Relaxed structures from a DFT study of the asymmetric 56.4° tilt grain boundary about [111], (-5 9 -4)/(-18 7 11) in fcc Ir

They can include metastable forms and reference structures, such as a clean host or a free molecule. Learned potentials proposed many of the starting structures, and made any amorphous part.

A form of the boundary (Ir359), relaxed in r2SCAN:
359
Lattice="6.6597 0 -0.001 -2.2199 24.5947 0.0061 0.0241 3.4256 31.7305" pbc="T T T"
Ir 4.46 4.782 0.074
Ir -0.008 22.53 0.2
Ir 4.475 7.506 0.288
Ir 4.467 10.228 0.393
Ir 4.42 12.939 0.372
Ir 4.405 15.663 0.398
Ir 2.225 0.649 0.49
Ir 4.409 18.401 0.561
Ir 2.237 3.365 0.773
Ir 4.417 21.116 0.812
Ir 2.252 6.089 1.025
Ir 4.431 23.829 1.095
Ir 2.256 8.824 1.174
Ir 2.238 11.53 1.185
Ir 2.19 14.267 1.159
Ir 2.185 16.997 1.217
Ir 0.003 1.949 1.381
Ir 2.197 19.708 1.448
Ir 0.018 4.675 1.65
Ir 2.207 22.418 1.723
Ir 0.028 7.421 1.866
Ir 4.442 0.532 2.011
Ir 0.024 10.148 2.011
Ir -0.023 12.839 1.989
Ir -0.034 15.593 1.995
Ir -0.022 18.304 2.153
Ir 4.454 3.253 2.292
Ir -0.008 21.004 2.405
Ir 4.47 5.983 2.547
Ir 4.464 8.72 2.736
Ir 4.433 14.156 2.718
Ir 0.005 23.71 2.692
Ir 4.458 11.452 2.802
Ir 4.406 16.894 2.761
Ir 2.238 1.83 2.979
Ir 4.429 19.6 2.988
Ir 2.248 4.563 3.243
Ir 4.44 22.298 3.267
Ir 0.012 0.412 3.55
Ir 2.252 7.321 3.473
Ir 2.187 12.745 3.499
Ir 2.195 15.508 3.499
Ir 2.243 10.055 3.596
Ir 2.193 18.206 3.693
Ir 0.027 3.141 3.827
Ir 2.205 20.889 3.958
Ir 0.04 5.887 4.085
Ir 0.039 14.123 4.239
Ir 2.218 23.592 4.245
Ir 0.043 8.647 4.32
Ir 0 16.806 4.41
Ir 4.45 1.705 4.532
Ir 0.041 11.406 4.506
Ir 0.007 19.477 4.652
Ir 4.463 4.42 4.797
Ir 0.014 22.163 4.93
Ir 4.461 7.157 5.039
Ir 4.39 15.433 4.962
Ir 4.485 9.865 5.222
Ir 4.162 12.383 5.226
Ir 4.417 18.095 5.176
Ir 0.025 24.867 5.213
Ir 4.429 20.753 5.436
Ir 2.255 3.009 5.493
Ir 2.26 5.755 5.748
Ir 2.269 14.071 5.653
Ir 4.441 23.46 5.716
Ir 2.26 16.682 5.863
Ir 0.014 1.575 5.996
Ir 2.256 8.584 6.022
Ir 2.259 19.352 6.112
Ir 0.023 4.292 6.268
Ir 2.269 22.031 6.391
Ir 0.027 7.057 6.531
Ir -1.007 13.879 6.599
Ir 2.278 24.723 6.677
Ir 0.038 9.832 6.791
Ir 1.032 12.23 6.946
Ir -1.033 16.541 6.896
Ir 4.508 2.852 6.962
Ir 4.509 5.582 7.225
Ir -1.047 19.228 7.184
Ir 3.414 10.899 7.406
Ir 4.497 8.341 7.484
Ir -1.054 21.915 7.47
Ir 1.073 15.157 7.579
Ir -1.058 24.608 7.758
Ir 1.11 17.815 7.869
Ir 1.162 2.717 8.044
Ir 3.385 13.607 7.965
Ir 1.11 20.479 8.149
Ir 1.158 5.431 8.323
Ir 3.365 16.363 8.325
Ir 1.111 23.175 8.438
Ir 5.571 12.096 8.491
Ir 1.143 8.128 8.636
Ir 3.355 19.06 8.629
Ir 3.335 1.275 8.723
Ir 3.349 21.747 8.93
Ir 3.342 3.98 9.006
Ir -1.126 14.901 8.967
Ir 1.143 10.756 9.069
Ir 3.347 24.438 9.228
Ir 3.356 6.688 9.294
Ir -1.115 17.611 9.31
Ir 5.569 2.537 9.523
Ir 1.132 13.423 9.526
Ir -1.115 20.303 9.607
Ir 3.37 9.334 9.653
Ir 5.572 5.232 9.823
Ir -1.112 22.996 9.903
Ir 3.358 11.969 10.033
Ir 1.122 16.158 9.974
Ir 5.576 7.926 10.137
Ir -1.109 25.686 10.197
Ir 1.117 18.857 10.297
Ir 1.118 3.784 10.487
Ir 3.336 14.699 10.457
Ir 1.116 21.542 10.596
Ir 5.575 10.557 10.652
Ir 1.126 6.468 10.791
Ir 3.334 17.416 10.826
Ir 1.118 24.231 10.895
Ir 5.549 13.235 11.042
Ir 3.335 20.111 11.15
Ir 3.342 2.328 11.189
Ir 1.122 9.119 11.189
Ir 3.352 5.015 11.488
Ir -1.111 15.963 11.458
Ir 3.337 22.798 11.457
Ir 1.12 11.79 11.619
Ir 3.356 7.69 11.82
Ir -1.115 18.663 11.8
Ir 3.34 25.483 11.76
Ir 1.109 14.494 12.025
Ir 5.568 3.573 12.063
Ir -1.115 21.352 12.115
Ir 3.356 10.365 12.183
Ir 5.578 6.251 12.382
Ir 1.099 17.214 12.413
Ir -1.113 24.037 12.425
Ir 3.34 13.062 12.574
Ir 1.114 2.128 12.725
Ir 1.1 19.908 12.745
Ir 5.581 8.911 12.766
Ir 1.124 4.808 13.03
Ir 3.331 15.768 12.959
Ir 1.101 22.595 13.059
Ir 5.566 11.603 13.167
Ir 3.328 18.47 13.318
Ir 1.128 7.475 13.383
Ir 1.107 25.279 13.365
Ir -1.105 14.303 13.546
Ir 3.328 21.16 13.646
Ir 3.335 3.366 13.666
Ir 1.135 10.156 13.754
Ir -1.113 17.019 13.945
Ir 3.346 6.041 13.986
Ir 3.332 23.84 13.965
Ir 1.127 12.852 14.136
Ir 5.561 1.924 14.272
Ir 3.352 8.717 14.333
Ir -1.113 19.714 14.289
Ir 1.111 15.558 14.517
Ir 5.57 4.601 14.582
Ir -1.114 22.397 14.618
Ir 3.348 11.411 14.706
Ir 5.573 7.268 14.928
Ir 1.107 18.268 14.895
Ir -1.106 25.074 14.937
Ir 3.339 14.116 15.085
Ir 1.124 3.157 15.244
Ir 1.106 20.955 15.235
Ir 5.572 9.953 15.287
Ir 3.327 16.823 15.466
Ir 1.132 5.832 15.563
Ir 1.11 23.634 15.555
Ir 5.565 12.659 15.666
Ir 3.327 19.516 15.825
Ir 3.339 1.717 15.865
Ir 1.132 8.512 15.905
Ir -1.106 15.369 16.063
Ir 3.349 4.393 16.174
Ir 3.327 22.195 16.166
Ir 1.132 11.205 16.263
Ir -1.113 18.074 16.442
Ir 3.353 7.072 16.494
Ir 3.335 24.871 16.486
Ir 1.12 13.912 16.645
Ir 5.565 2.953 16.793
Ir 3.352 9.76 16.834
Ir -1.114 20.759 16.802
Ir 1.111 16.617 17.024
Ir 5.573 5.63 17.111
Ir -1.111 23.426 17.147
Ir 3.348 12.47 17.213
Ir 5.572 8.314 17.44
Ir 1.107 19.311 17.396
Ir -1.102 26.104 17.457
Ir 3.332 15.176 17.594
Ir 1.113 21.987 17.744
Ir 1.127 4.188 17.765
Ir 5.572 11.009 17.785
Ir 3.324 17.872 17.975
Ir 1.131 6.867 18.083
Ir 1.124 24.661 18.064
Ir 5.564 13.725 18.184
Ir 3.331 20.552 18.347
Ir 3.352 2.749 18.365
Ir 1.131 9.558 18.411
Ir -1.107 16.425 18.563
Ir 3.358 5.433 18.671
Ir 3.335 23.219 18.699
Ir 1.128 12.259 18.771
Ir 3.359 8.12 18.985
Ir -1.123 19.116 18.963
Ir 3.345 25.9 19.004
Ir 1.119 14.966 19.156
Ir 5.572 3.99 19.305
Ir 3.36 10.813 19.316
Ir -1.119 21.777 19.348
Ir 1.103 17.663 19.546
Ir 5.574 6.675 19.615
Ir 3.35 13.534 19.705
Ir -1.109 24.455 19.667
Ir 5.574 9.365 19.93
Ir 1.103 20.338 19.909
Ir 1.119 2.544 19.97
Ir 3.339 16.237 20.111
Ir 1.107 23.013 20.241
Ir 1.122 5.23 20.273
Ir 5.57 12.065 20.272
Ir 3.337 18.909 20.54
Ir 1.117 25.7 20.541
Ir 1.124 7.917 20.58
Ir -1.09 14.793 20.688
Ir 3.341 3.797 20.835
Ir 1.125 10.612 20.904
Ir 3.333 21.56 20.938
Ir 3.343 6.485 21.133
Ir -1.116 17.471 21.077
Ir 3.341 24.243 21.242
Ir 1.123 13.328 21.273
Ir 3.342 9.17 21.433
Ir 5.568 2.342 21.533
Ir -1.117 20.102 21.593
Ir 1.101 16.059 21.697
Ir 5.571 5.032 21.826
Ir 3.337 11.87 21.756
Ir -1.113 22.796 21.907
Ir 5.574 7.724 22.123
Ir 1.089 18.694 22.077
Ir 3.327 14.605 22.204
Ir -1.111 25.49 22.207
Ir 5.574 10.417 22.419
Ir 1.103 21.34 22.436
Ir 1.112 3.59 22.502
Ir 3.316 17.271 22.66
Ir 1.117 24.048 22.724
Ir 1.11 6.281 22.8
Ir 5.585 13.126 22.763
Ir 1.124 26.753 23.007
Ir 1.104 8.968 23.101
Ir 3.316 19.9 23.094
Ir -1.113 15.932 23.239
Ir 3.348 4.852 23.292
Ir 1.094 11.664 23.405
Ir 3.301 22.597 23.407
Ir 3.349 7.549 23.58
Ir 3.297 25.311 23.686
Ir 1.074 14.42 23.764
Ir 3.349 10.213 23.861
Ir 5.517 3.42 23.971
Ir 3.386 12.871 24.151
Ir -0.038 19.687 24.246
Ir 5.513 6.112 24.26
Ir 1.045 17.128 24.324
Ir 5.506 8.8 24.546
Ir -0.05 22.446 24.505
Ir 5.492 11.486 24.833
Ir 3.427 15.798 24.783
Ir -0.049 25.176 24.768
Ir 4.421 18.195 24.939
Ir 2.18 3.305 25.053
Ir 5.466 14.148 25.131
Ir 4.432 20.971 25.199
Ir 2.19 5.997 25.339
Ir 4.436 23.735 25.461
Ir 2.2 8.675 25.618
Ir 2.203 19.444 25.708
Ir 4.445 26.453 25.734
Ir 2.199 11.346 25.867
Ir 0.018 4.568 26.014
Ir 2.199 22.272 25.981
Ir 2.19 13.956 26.077
Ir 2.204 25.019 26.237
Ir 0.03 7.275 26.294
Ir 4.434 3.16 26.517
Ir 0.297 15.644 26.503
Ir -0.026 18.163 26.508
Ir 0.042 9.933 26.554
Ir -0.002 20.87 26.691
Ir 4.445 5.865 26.799
Ir 0.069 12.595 26.768
Ir -0.004 23.608 26.933
Ir 4.452 8.551 27.077
Ir 4.418 16.621 27.224
Ir 0.009 26.323 27.198
Ir 4.459 11.221 27.319
Ir 4.416 19.381 27.41
Ir 2.241 4.436 27.485
Ir 4.42 13.905 27.49
Ir 4.419 22.141 27.645
Ir 2.254 7.139 27.772
Ir 4.432 24.887 27.902
Ir 2.266 9.822 28.036
Ir 2.215 17.973 28.134
Ir 2.264 12.52 28.23
Ir 2.271 15.282 28.231
Ir 4.446 27.616 28.18
Ir 2.207 20.707 28.257
Ir 0.019 5.73 28.462
Ir 2.211 23.465 28.486
Ir 0.03 8.428 28.742
Ir 2.221 26.197 28.751
Ir 0.001 16.576 28.928
Ir 4.454 4.318 29.038
Ir 0.053 11.133 28.969
Ir 0.026 13.872 29.012
Ir -0.005 19.307 28.993
Ir -0.011 22.044 29.183
Ir 4.467 7.023 29.325
Ir 0.005 24.775 29.437
Ir 4.481 9.723 29.577
Ir 4.493 12.435 29.735
Ir 4.482 15.189 29.741
Ir 4.435 17.88 29.718
Ir 0.017 27.495 29.719
Ir 4.431 20.607 29.864
Ir 2.252 5.61 30.007
Ir 4.441 23.353 30.08
Ir 2.262 8.319 30.282
Ir 4.455 26.079 30.349
Ir 2.274 11.031 30.513
Ir 2.221 16.498 30.544
Ir 0.028 4.199 30.634
Ir 2.269 13.761 30.57
Ir 2.203 19.204 30.556
Ir 2.207 21.939 30.704
Ir 0.041 6.911 30.917
Ir 2.222 24.662 30.957
Ir 0.05 9.627 31.168
Ir 2.234 27.378 31.24
Ir 0.054 12.365 31.331
Ir -0.008 17.8 31.336
Ir 0.039 15.089 31.358
Ir -0.016 20.522 31.442
Ir 4.467 5.497 31.53
Ir -0.001 23.245 31.656
